Relaxed surfaces of Na2PdSe2 (Cmc21)

Miller indices refer to the conventional cell with roughly a = 3.7 Å, b = 10.7 Å, c = 11.3 Å. A slab's termination, or an adsorbate's site, needn't be the most stable one. Unless it was free, the lattice is the bulk crystal's, which may come from another functional.

A (001) slab (4 Na, 2 Pd and 4 Se atoms), relaxed in r2SCAN with the first 4 atoms held:
10
Lattice="3.7109 0 0 1.8554 5.3537 0 0 0 23.6416" pbc="T T F"
Se 3.711 2.382 10.57
Na 1.855 4.675 10.573
Na 1.855 1.882 13.069
Se 1.855 4.852 13.506
Se 3.711 0.577 7.755
Na 3.711 3.583 7.771
Pd 1.855 1.44 9.18
Pd 3.711 3.882 14.853
Na 3.711 0.723 16.204
Se 1.855 3.039 16.269

A (010) slab (12 Na, 6 Pd and 12 Se atoms), relaxed in r2SCAN:
30
Lattice="3.7109 0 0 0 11.3179 0 0 0 30.2921" pbc="T T F"
Se 0 0.211 7.294
Na 1.855 9.516 8.043
Pd 1.855 1.42 8.388
Na 0 5.459 9.264
Se 0 2.72 9.426
Se 0 8.261 10.01
Na 0 0.009 10.43
Pd 1.855 7.025 11.124
Na 1.855 3.07 11.671
Se 0 5.765 12.209
Se 1.855 11.143 12.758
Na 0 8.701 13.261
Pd 0 1.219 13.668
Na 1.855 5.543 14.497
Se 1.855 2.596 14.594
Se 1.855 8.254 15.698
Na 1.855 11.202 15.795
Pd 0 6.878 16.624
Na 0 3.042 17.031
Se 1.855 5.484 17.534
Se 0 0.106 18.083
Na 1.855 8.729 18.621
Pd 1.855 1.366 19.168
Na 0 5.668 19.862
Se 0 2.602 20.282
Se 0 8.379 20.866
Na 0 11.118 21.029
Pd 1.855 7.079 21.904
Na 1.855 3.857 22.249
Se 0 5.87 22.998

A (021) slab (12 Na, 6 Pd and 12 Se atoms), relaxed in r2SCAN with the first 12 atoms held:
30
Lattice="3.7109 0 0 1.8554 12.5203 0 0 0 29.0745" pbc="T T F"
Na 3.711 5.95 11.985
Na 1.855 2.576 12.25
Se 3.711 12.369 13.344
Na 3.711 9.401 13.443
Se 3.711 3.559 14.321
Pd 1.855 5.196 14.58
Pd 1.855 11.55 14.779
Se 3.711 6.825 14.857
Na 1.855 1.514 15.842
Se 3.711 10.712 16.209
Na 1.855 8.239 16.825
Na 3.711 4.865 17.089
Na 3.711 0.121 7.791
Se 1.855 9.872 8.268
Na 1.855 7.071 8.756
Se 1.855 1.26 9.533
Pd 3.711 2.919 9.686
Pd 3.711 9.265 9.802
Se 1.855 4.539 9.962
Na 1.855 11.655 11.088
Se 1.855 8.521 11.307
Se 3.711 2.085 18.09
Na 1.855 11.707 18.232
Se 1.855 5.838 19.21
Pd 3.711 7.484 19.482
Pd 1.855 1.338 19.582
Se 1.855 9.124 19.679
Na 3.711 3.839 20.41
Se 3.711 0.733 21.113
Na 3.711 10.878 21.122

A (011) slab (12 Na, 6 Pd and 12 Se atoms), relaxed in r2SCAN with the first 10 atoms held:
30
Lattice="3.7109 0 0 0 15.5802 0 0 0 27.7235" pbc="T T F"
Se 0 8.991 12.458
Se 0 13.106 12.535
Pd 1.855 7.357 12.701
Se 0 5.72 12.963
Se 1.855 1.89 13.187
Na 1.855 10.947 13.889
Na 1.855 14.68 14.203
Pd 0 1.557 14.805
Na 1.855 4.249 15.044
Na 0 7.822 15.188
Na 0 0.485 7.806
Se 1.855 5.305 8.51
Pd 0 3.698 8.855
Se 1.855 2.043 9.18
Se 0 13.598 9.236
Na 0 6.758 10.204
Na 0 11.058 10.5
Pd 1.855 13.417 10.88
Na 0 0.491 11.194
Na 1.855 4.095 11.286
Se 1.855 12.623 16.279
Se 1.855 1.234 16.475
Pd 0 11.009 16.605
Se 0 5.541 16.827
Se 1.855 9.381 16.862
Na 0 14.535 17.237
Na 0 3.034 18.178
Pd 1.855 5.375 18.501
Na 0 7.832 18.705
Se 0 5.226 20.125
